Relaxed surfaces of ScAl3Te6 (P-31c)

Miller indices refer to the conventional cell with roughly a = 11.7 Å, c = 6.5 Å. A slab's termination, or an adsorbate's site, needn't be the most stable one. Unless it was free, the lattice is the bulk crystal's, which may come from another functional.

A (10-10) slab (12 Al, 4 Sc and 24 Te atoms), relaxed in r2SCAN+rVV10 with the first 20 atoms held:
40
Lattice="6.6438 0 0 0 11.5856 0 0 0 33.2993" pbc="T T F"
Te 6.548 3.301 11.817
Te 3.418 8.285 11.817
Sc 4.983 5.793 12.144
Te 3.226 0.963 13.167
Te 0.096 10.623 13.167
Al 1.661 3.034 13.737
Al 1.661 8.552 13.737
Al 4.983 2.759 13.896
Al 4.983 8.827 13.896
Te 3.418 4.83 14.466
Te 6.548 6.756 14.466
Sc 1.661 0 15.489
Te 0.096 2.492 15.816
Te 3.226 9.093 15.816
Te 3.226 1.53 17.483
Te 0.096 10.056 17.483
Al 4.983 0 18.675
Al 1.661 0 18.992
Te 6.548 1.53 20.183
Te 3.418 10.056 20.183
Te 0.091 4.332 7.439
Te 3.231 7.254 7.439
Al 4.983 5.793 8.659
Al 1.661 5.793 8.901
Te 3.395 4.283 10.224
Te 6.571 7.302 10.224
Te 3.344 2.443 21.835
Te 6.622 9.142 21.835
Sc 4.983 0 22.109
Te 6.619 4.754 22.994
Te 3.346 6.831 22.994
Al 1.57 2.725 23.709
Al 1.752 8.861 23.709
Al 4.864 3.003 23.913
Al 5.102 8.583 23.913
Te 6.475 0.987 24.543
Te 3.491 10.598 24.543
Sc 1.661 5.793 24.948
Te 3.067 3.471 25.836
Te 0.255 8.114 25.836

A (3-1-21) slab (24 Al, 8 Sc and 48 Te atoms), relaxed in r2SCAN+rVV10:
80
Lattice="13.3554 0 0 1.5849 17.5578 0 0 0 27.0413" pbc="T T F"
Te 3.411 0.501 7.393
Te 6.195 3.609 7.361
Al 3.754 2.913 7.745
Te 3.327 14.238 7.98
Te 1.878 10.103 8.34
Te 8.853 0.46 8.495
Sc 6.073 0.769 8.464
Te 5.456 7.713 8.543
Te 13.072 7.201 8.572
Te 9.477 5.06 8.723
Te 7.836 15.404 8.691
Al 3.609 11.866 8.847
Te 12.693 2.526 8.851
Al 10.148 2.545 9.021
Sc 2.591 7.545 9.13
Al 5.548 14.223 9.25
Al 5.316 5.18 9.276
Te 6.165 11.593 9.297
Te 2.728 4.554 9.434
Al 12.057 4.933 9.455
Te 9.142 8.306 10.701
Al 6.566 7.722 10.94
Te 5.262 1.301 11.16
Al 13.198 7.555 11.186
Al 7.42 16.227 11.16
Sc 9.25 5.49 11.594
Te 6.296 5.193 11.701
Te 2.804 12.178 11.829
Te 5.213 14.993 11.79
Te 12.493 9.972 11.925
Te 2.43 7.494 11.966
Te 8.745 12.398 11.957
Te 9.716 2.53 12.086
Te 12.142 5.354 12.093
Sc 5.826 12.144 12.128
Al 7.502 1.202 12.499
Al 1.687 9.934 12.545
Te 9.614 16.184 12.601
Al 8.43 9.863 12.691
Te 5.852 9.277 12.93
Te 12.393 13.011 14.111
Al 9.815 12.424 14.35
Te 8.631 6.103 14.44
Al 9.158 3.528 14.543
Al 3.202 12.354 14.496
Sc 12.42 10.143 14.913
Te 6.103 16.933 14.948
Te 6.944 2.2 14.955
Te 9.5 9.889 15.084
Te 5.752 12.316 15.116
Te 2.46 14.793 15.075
Te 2.086 10.11 15.212
Te 13.033 7.295 15.251
Te 11.949 17.094 15.34
Sc 8.995 16.798 15.448
Te 11.399 3.429 15.881
Al 10.825 6.061 15.881
Al 5.047 14.733 15.855
Al 11.68 14.565 16.101
Te 9.104 13.981 16.341
Te 0.577 0.176 17.607
Al 6.188 17.355 17.587
Te 12.081 10.695 17.745
Al 12.697 8.064 17.791
Al 12.929 17.107 17.765
Sc 2.299 14.742 17.911
Al 6.512 2.184 18.02
Te 3.968 2.203 18.19
Al 1.281 10.421 18.194
Te 8.769 17.228 18.318
Te 10.41 6.884 18.35
Te 7.807 4.269 18.546
Te 12.79 14.574 18.498
Te 5.173 15.086 18.469
Sc 10.588 3.961 18.578
Te 3.012 12.184 18.701
Te 1.563 8.05 19.062
Al 12.906 1.817 19.296
Te 13.25 4.229 19.648
Te 10.466 1.121 19.68

A (10-10) slab (24 Al, 8 Sc and 48 Te atoms), relaxed in r2SCAN+rVV10 with the first 50 atoms held:
80
Lattice="11.5856 0 0 0 13.2876 0 0 0 34.9669" pbc="T T F"
Te 3.301 0.096 11.817
Te 8.285 3.226 11.817
Te 3.301 6.74 11.817
Te 8.285 9.87 11.817
Sc 5.793 1.661 12.144
Sc 5.793 8.305 12.144
Te 0.963 3.418 13.167
Te 10.623 6.548 13.167
Te 0.963 10.061 13.167
Te 10.623 13.192 13.167
Al 3.034 4.983 13.737
Al 8.552 4.983 13.737
Al 3.034 11.627 13.737
Al 8.552 11.627 13.737
Al 2.759 1.661 13.896
Al 8.827 1.661 13.896
Al 2.759 8.305 13.896
Al 8.827 8.305 13.896
Te 6.756 0.096 14.466
Te 4.83 3.226 14.466
Te 6.756 6.74 14.466
Te 4.83 9.87 14.466
Sc 0 4.983 15.489
Sc 0 11.627 15.489
Te 9.093 3.418 15.816
Te 2.492 6.548 15.816
Te 9.093 10.061 15.816
Te 2.492 13.192 15.816
Te 1.53 3.418 17.483
Te 10.056 6.548 17.483
Te 1.53 10.061 17.483
Te 10.056 13.192 17.483
Al 0 1.661 18.675
Al 0 8.305 18.675
Al 0 4.983 18.992
Al 0 11.627 18.992
Te 1.53 0.096 20.183
Te 10.056 3.226 20.183
Te 1.53 6.74 20.183
Te 10.056 9.87 20.183
Te 9.093 0.096 21.85
Te 2.492 3.226 21.85
Te 9.093 6.74 21.85
Te 2.492 9.87 21.85
Sc 0 1.661 22.178
Sc 0 8.305 22.178
Te 6.756 3.418 23.2
Te 4.83 6.548 23.2
Te 6.756 10.061 23.2
Te 4.83 13.192 23.2
Te 4.157 6.636 7.457
Te 7.429 9.973 7.457
Al 5.793 1.661 8.128
Al 5.793 8.305 8.553
Al 4.984 5.504 9.552
Al 6.601 11.106 9.552
Te 7.288 0.209 10.126
Te 4.298 3.113 10.126
Te 7.204 6.658 10.202
Te 4.382 9.951 10.202
Al 2.725 5.039 23.718
Al 8.86 11.57 23.718
Al 8.824 4.99 23.789
Al 2.762 11.62 23.789
Al 8.541 1.618 23.98
Al 3.045 1.704 23.98
Al 8.494 8.256 23.956
Al 3.092 8.353 23.956
Te 0.985 0.105 24.509
Te 10.601 3.216 24.509
Te 0.985 6.814 24.509
Te 10.601 9.795 24.509
Sc 5.794 4.663 25.503
Sc 5.791 11.947 25.503
Te 3.139 3.552 25.847
Te 8.447 13.058 25.847
Te 8.136 6.456 25.896
Te 3.449 10.153 25.896
Te 4.924 0.574 27.384
Te 6.662 2.748 27.384

A (21-31) slab (24 Al, 8 Sc and 48 Te atoms), relaxed in r2SCAN+rVV10:
80
Lattice="13.3554 0 0 -1.5849 17.5578 0 0 0 30.145" pbc="T T F"
Te 11.282 13.693 7.877
Te 6.021 0.573 8.083
Te 8.039 15.516 8.405
Te 12.787 0.904 8.531
Te 10.329 8.301 8.631
Al 10.75 15.943 8.849
Te 12.281 4.386 8.951
Al 6.159 16.911 9.53
Al 11.733 6.633 9.925
Sc 9.493 13.624 10.088
Al 5.142 0.744 10.482
Sc 0.683 2.855 10.478
Te 9.24 1.503 10.673
Al 11.651 0.522 10.906
Al 10.794 9.378 10.905
Te 2.622 0.789 11.306
Te 11.402 11.872 11.421
Te 2.278 5.045 11.515
Te 10.747 15.688 11.607
Te 4.742 16.148 11.603
Te 6.032 2.926 11.759
Te -0.428 7.998 11.791
Te 7.225 12.828 11.823
Te 9.54 5.454 11.955
Al 3.546 2.933 12.544
Te 8.745 8.983 12.594
Al 10.22 3.047 12.654
Te 12.638 2.075 12.839
Al 9.273 11.518 12.904
Sc 7.52 0.754 13.097
Sc 10.896 7.421 13.801
Te 5.833 6.103 13.976
Al 1.573 5.237 14.053
Al 7.579 14.073 14.118
Al 8.245 5.145 14.298
Te 8.013 16.647 14.423
Te 8.92 2.689 14.904
Te 5.416 0.051 14.985
Te 2.553 7.512 15.027
Te 2.825 3.124 15.063
Te 12.523 5.316 15.118
Te 12.251 9.704 15.082
Te 6.156 10.14 15.241
Te 9.66 12.778 15.16
Te 5.477 13.739 15.722
Al 6.831 7.683 15.847
Al 5.912 16.313 16.027
Al 0.147 7.591 16.092
Te 9.243 6.726 16.169
Sc 4.18 5.407 16.344
Sc 7.555 12.075 17.048
Al 5.802 1.31 17.241
Te 2.437 10.753 17.306
Al 4.855 9.781 17.491
Te 6.33 3.845 17.551
Al 11.529 9.895 17.601
Te 5.536 7.374 18.19
Te 7.851 0 18.322
Te 2.148 4.83 18.354
Te 9.043 9.902 18.386
Te 8.749 14.238 18.542
Te 2.743 14.698 18.538
Te -0.558 7.784 18.63
Te 3.674 0.956 18.724
Te -0.901 12.039 18.839
Al 4.281 3.451 19.24
Al 3.425 12.306 19.239
Te 5.835 11.325 19.472
Sc 1.037 9.973 19.667
Al 9.934 12.084 19.663
Sc 3.997 16.762 20.057
Al 3.343 6.195 20.22
Al 7.331 13.475 20.615
Te 2.795 8.442 21.194
Al 2.74 14.443 21.296
Te 4.747 4.528 21.514
Te 2.288 11.924 21.614
Te 5.452 14.87 21.74
Te 9.055 12.255 22.062
Te 2.209 16.693 22.268

A (21-30) slab (18 Al, 6 Sc and 36 Te atoms), relaxed in r2SCAN+rVV10:
60
Lattice="6.6438 0 0 0 30.6527 0 0 0 26.2389" pbc="T T F"
Te 0.002 24.17 7.331
Te 0.036 6.253 7.497
Te 6.444 11.128 7.78
Te 3.186 8.319 7.991
Te 3.205 27 8.381
Al 4.917 25.166 8.947
Al 1.609 25.109 9.109
Al 5.344 5.12 9.226
Al 1.608 9.96 9.339
Te 3.178 3.954 9.4
Al 4.961 9.592 9.414
Te 3.634 15.343 9.438
Sc 5.075 12.949 9.538
Sc 1.771 6.413 9.737
Te 3.318 23.227 9.953
Te 3.371 11.192 10.88
Te 0.114 8.629 11.049
Te 6.533 26.026 10.962
Te 0.237 17.321 11.347
Te 6.539 21.714 11.282
Al 1.838 15.252 11.435
Te 0.096 4.308 11.454
Te 0.082 13.25 11.711
Al 5.128 15.463 11.743
Te 3.259 19.114 11.995
Te 3.346 7.327 12.205
Sc 4.919 23.985 12.174
Te 3.31 26.525 12.678
Al 4.899 5.388 13.004
Al 1.638 20.943 13.066
Al 1.744 5.56 13.235
Al 5.006 20.658 13.173
Te 3.333 15.075 13.561
Te 3.298 3.62 14.034
Sc 1.725 17.615 14.065
Te 3.385 22.486 14.244
Al 1.516 26.137 14.496
Te 6.562 28.351 14.528
Te 6.548 6.64 14.785
Al 4.806 26.348 14.804
Te 6.407 24.28 14.892
Te 0.105 19.886 14.957
Te 6.529 2.318 15.19
Te 0.111 15.574 15.277
Te 3.272 30.408 15.359
Te 3.326 18.373 16.286
Sc 4.873 4.534 16.502
Sc 1.568 28.651 16.701
Al 1.683 1.356 16.825
Te 3.466 6.993 16.839
Te 3.01 26.257 16.801
Al 5.035 0.987 16.9
Al 1.3 5.827 17.013
Al 5.034 16.491 17.13
Al 1.727 16.434 17.292
Te 3.439 14.601 17.858
Te 3.458 2.629 18.248
Te 0.2 30.472 18.459
Te 6.608 4.695 18.742
Te 6.642 17.43 18.908

A (11-21) slab (18 Al, 6 Sc and 36 Te atoms), relaxed in r2SCAN+rVV10:
60
Lattice="13.3554 0 0 -1.7202 13.2442 0 0 0 30.1785" pbc="T T F"
Te -0.099 12.784 7.657
Te 12.063 9.368 8.669
Te 10.037 5.459 9.14
Al 11.409 11.996 9.173
Te 8.883 12.23 9.494
Te 7.944 2.089 9.687
Sc 0.721 11.128 9.806
Al 6.464 0.157 10.106
Al 11.243 7.448 10.21
Te 4.012 0.198 10.757
Te 5.779 11.219 11.011
Te 2.204 9.108 11.344
Al 10.585 4.728 11.535
Sc 9.159 0.476 11.697
Al 9.904 11.241 11.73
Te 9.239 8.706 11.791
Te -1.034 12.165 11.784
Al 3.378 11.379 12.038
Te -0.638 6.31 12.052
Te 11.212 2.35 12.517
Te 8.631 5.387 13.249
Te 7.054 1.459 13.57
Al 1.507 9.42 13.877
Te 8.765 12.145 13.92
Sc 10.789 7.243 13.983
Te 5.744 8.552 13.98
Al 9.168 2.983 14.112
Al 8.122 9.632 14.104
Te 2.725 11.695 14.531
Te -0.928 9.57 14.841
Te 2.513 7.437 15.337
Te 12.215 5.311 15.647
Al 7.493 0.779 16.067
Al 6.818 7.374 16.074
Te 9.197 8.454 16.199
Sc 4.151 9.763 16.196
Te 6.176 4.861 16.259
Al 0.078 7.586 16.302
Te 9.606 2.303 16.608
Te 6.31 11.619 16.929
Te 5.449 1.412 17.662
Al 11.563 5.628 18.141
Te 2.223 10.696 18.127
Te 2.619 4.842 18.395
Al 5.036 5.765 18.449
Te 5.701 8.3 18.387
Sc 7.502 3.286 18.482
Al 4.355 12.278 18.643
Te -0.62 7.898 18.834
Te 9.162 5.787 19.167
Te 12.649 3.564 19.421
Al 3.697 9.558 19.968
Al 10.196 3.605 20.073
Sc 0.864 5.878 20.372
Te 8.717 1.673 20.491
Te 6.058 4.776 20.684
Al 3.531 5.011 21.005
Te 4.903 11.547 21.038
Te 2.878 7.639 21.509
Te 1.684 4.222 22.522

A (20-21) slab (18 Al, 6 Sc and 36 Te atoms), relaxed in r2SCAN+rVV10:
60
Lattice="11.5856 0 0 5.7928 16.6503 0 0 0 27.8324" pbc="T T F"
Te 13.177 14.363 7.543
Te 9.273 1.662 8.408
Te 10.118 5.079 8.847
Te 9.919 9.44 8.868
Te 9.379 13.34 8.853
Al 14.503 15.862 8.958
Al 8.889 15.737 9.141
Te 5.032 0.76 9.244
Sc 11.542 2.929 9.845
Al 10.815 7.282 9.852
Sc 11.727 14.475 10.023
Te 2.541 4.208 10.167
Te 1.059 0.167 10.259
Al 3.172 1.72 10.836
Al 11.438 10.126 10.814
Al 8.599 1.621 11
Te 13.135 12.11 11.004
Te 13.002 7.933 11.1
Te 6.784 3.471 11.4
Te 14.17 15.719 11.509
Te 9.066 6.952 12.395
Te 10.631 2.532 12.506
Te 10.146 14.706 12.634
Al 2.759 4.41 12.802
Al 8.812 4.391 12.784
Te 10.045 10.456 13.073
Al 11.622 12.558 13.118
Te 4.817 5.996 13.343
Te 3.31 1.891 13.444
Sc 11.604 8.055 13.637
Sc 5.774 3.293 14.196
Te 14.069 9.457 14.388
Te 12.561 5.352 14.489
Al 11.549 15.44 14.714
Te 7.334 0.893 14.759
Al 3.033 6.939 15.03
Al 8.567 6.957 15.048
Te 13.026 13.292 15.199
Te 6.748 8.816 15.326
Te 8.312 4.396 15.437
Te 9.002 12.28 16.323
Te 10.594 7.877 16.432
Te 4.377 3.415 16.733
Al 8.779 9.727 16.833
Te 10.036 15.888 16.828
Al 5.94 1.222 17.018
Al 14.207 9.628 16.996
Te 4.734 11.181 17.574
Te 3.252 7.14 17.666
Sc 11.445 13.523 17.81
Al 6.563 4.066 17.98
Sc 5.837 8.419 17.987
Te 12.346 10.589 18.588
Al 14.282 12.261 18.691
Al 8.668 12.136 18.874
Te 7.46 1.909 18.964
Te 7.26 6.269 18.985
Te 13.792 14.658 18.98
Te 8.105 9.686 19.424
Te 9.994 13.635 20.289

A (30-31) slab (24 Al, 8 Sc and 48 Te atoms), relaxed in r2SCAN+rVV10 with the first 33 atoms held:
80
Lattice="11.5856 0 0 5.7928 22.3144 0 0 0 28.6352" pbc="T T F"
Te 4.83 5.43 11.845
Te 2.492 9.004 12.133
Te 13.115 12.892 12.223
Te 10.056 19.869 12.713
Te 3.301 1.442 12.804
Te 12.548 5.016 13.092
Sc 5.793 2.987 13.215
Al 3.034 6.671 13.286
Al 8.552 6.671 13.286
Te 6.756 8.568 13.425
Al 11.586 17.792 13.357
Te 10.056 15.688 13.631
Te 9.093 12.142 13.713
Te 8.285 4.238 14.211
Te 7.322 0.692 14.293
Te 10.623 7.812 14.499
Al 2.759 9.709 14.638
Al 8.827 9.709 14.638
Al 11.586 20.902 14.567
Sc 11.586 13.393 14.709
Te 4.83 11.364 14.832
Te 14.078 14.938 15.12
Te 13.115 18.826 15.211
Te 4.263 3.489 15.701
Te 3.301 7.377 15.791
Te 12.548 10.951 16.079
Sc 5.793 8.922 16.202
Al 5.793 1.412 16.344
Al 8.552 12.605 16.273
Al 14.619 12.605 16.273
Te 6.756 14.502 16.412
Te 10.056 21.622 16.618
Te 9.093 18.076 16.7
Te 13.124 18.884 7.564
Te 9.32 0.629 7.905
Al 14.439 20.552 8.761
Te 10.731 21.889 8.797
Te 2.319 2.968 9.128
Te 9.463 17.738 9.093
Al 8.909 20.125 9.088
Sc 11.642 1.304 9.367
Te 10.074 13.899 9.664
Sc 11.721 19.16 10.131
Al 3.17 0.717 10.337
Te 6.895 21.21 10.292
Te 6.791 2.689 10.418
Te 10.276 9.623 10.394
Al 8.55 0.812 10.543
Te 9.216 6.205 10.707
Al 11.062 11.945 10.938
Te 13.132 16.993 11.346
Te 14.157 20.653 11.31
Al 11.494 14.936 11.532
Al 2.766 3.782 11.687
Al 8.815 3.856 11.699
Te 10.605 1.871 11.859
Sc 11.547 7.631 11.87
Te 7.211 6.584 17.158
Te 8.333 10.176 17.197
Te 10.614 13.756 17.473
Al 8.825 15.654 17.649
Al 14.291 15.599 17.663
Al 5.753 4.412 17.763
Sc 11.571 19.51 17.9
Te 4.83 17.201 18.028
Te 7.26 2.362 18.203
Te 4.331 9.493 18.643
Te 13.912 20.885 18.738
Te 14.847 13.283 18.819
Al 14.395 18.476 18.94
Sc 5.855 14.563 19.08
Te 12.452 16.806 19.105
Al 5.756 7.248 19.329
Al 8.81 18.349 19.252
Te 4.219 5.244 19.646
Al 6.417 10.258 19.959
Te 8.187 16.042 20.214
Te 10.193 20.036 20.367
Te 7.205 12.602 20.472
Te 7.345 8.251 21.123

A (11-20) slab (12 Al, 4 Sc and 24 Te atoms), relaxed in r2SCAN+rVV10 with the first 18 atoms held:
40
Lattice="6.6438 0 0 0 20.0669 0 0 0 27.0524" pbc="T T F"
Te 3.226 4.367 11.317
Te 6.548 15.7 11.317
Sc 1.661 6.689 12.28
Al 4.983 9.875 12.28
Al 1.661 10.192 12.28
Sc 4.983 13.378 12.28
Te 0.096 4.367 13.243
Te 3.418 15.7 13.243
Te 0.096 8.684 13.81
Te 3.418 11.383 13.81
Te 3.226 7.016 14.772
Te 6.548 13.051 14.772
Al 4.983 5.096 15.039
Al 1.661 14.971 15.039
Al 1.661 4.937 15.314
Al 4.983 15.129 15.314
Te 3.418 3.017 15.581
Te 0.096 17.05 15.581
Te 3.368 5.664 7.467
Te 0.047 14.403 7.467
Te 6.55 3.04 8.921
Te 3.228 17.027 8.921
Al 1.626 4.936 9.22
Al 4.948 15.131 9.22
Al 4.962 5.02 9.397
Al 1.64 15.047 9.397
Te 0.035 6.995 9.923
Te 3.357 13.072 9.923
Te 3.226 8.671 10.783
Te 6.548 11.396 10.783
Te 0.307 1.239 16.643
Te 3.629 18.828 16.643
Te 6.522 5.545 17.246
Te 3.2 14.522 17.246
Sc 5.184 3.12 17.716
Sc 1.862 16.947 17.716
Al 2.141 0.233 18.263
Al 5.463 19.833 18.263
Te 3.982 1.45 19.76
Te 0.66 18.617 19.76

A (2-1-11) slab (18 Al, 6 Sc and 36 Te atoms), relaxed in r2SCAN+rVV10:
60
Lattice="13.3554 0 0 -1.7202 13.2442 0 0 0 27.2637" pbc="T T F"
Te 11.755 11.037 7.256
Te 12.633 4.291 7.364
Te 1.408 8.241 7.798
Te 2.773 0.902 7.999
Al 0.349 0.06 8.21
Al -0.517 6.604 8.209
Te 3.838 10.871 8.207
Sc 1.062 11.168 8.327
Te 7.616 12.862 9.118
Al 5.078 12.763 9.3
Te 6.056 1.985 9.694
Te 9.558 4.202 10.133
Sc 12.497 4.097 10.227
Te 2.123 4.514 10.215
Te 12.71 1.132 10.327
Al 1.925 1.896 10.287
Al 8.648 1.752 10.369
Al 0.834 8.436 10.402
Te 11.957 7.062 10.593
Te 0.263 10.956 11.072
Te 3.021 7.995 11.771
Te 4.7 11.899 12.278
Te 5.811 4.569 12.431
Al 2.495 10.505 12.366
Al 3.232 3.931 12.514
Te 2.954 1.286 12.614
Sc 5.904 1.641 12.575
Al 9.871 3.783 12.708
Te 8.798 1.416 13.019
Te 12.471 3.564 13.188
Te 9.214 5.918 14.076
Te -0.467 8.066 14.245
Al 11.814 5.699 14.556
Te 5.377 8.196 14.649
Sc 2.426 7.841 14.689
Te 2.519 4.913 14.833
Al 5.099 5.551 14.75
Al 4.115 12.221 14.898
Te 1.91 10.827 14.986
Te 5.309 1.487 15.493
Te 6.347 11.77 16.192
Te 9.729 2.42 16.67
Al 7.497 1.046 16.862
Al -0.318 7.73 16.895
Te 8.975 8.35 16.937
Te 6.207 4.968 17.049
Sc 9.189 5.385 17.036
Al 6.406 7.586 16.977
Te 12.127 5.28 17.131
Te 2.274 7.497 17.57
Al 1.532 9.964 17.964
Te -1.006 9.864 18.146
Sc 5.548 11.558 18.937
Al 8.847 2.879 19.055
Al 7.981 9.422 19.054
Te 2.772 11.855 19.056
Te 5.557 8.58 19.265
Te 6.922 1.241 19.466
Te 9.053 5.191 19.899
Te 8.211 11.69 20.007
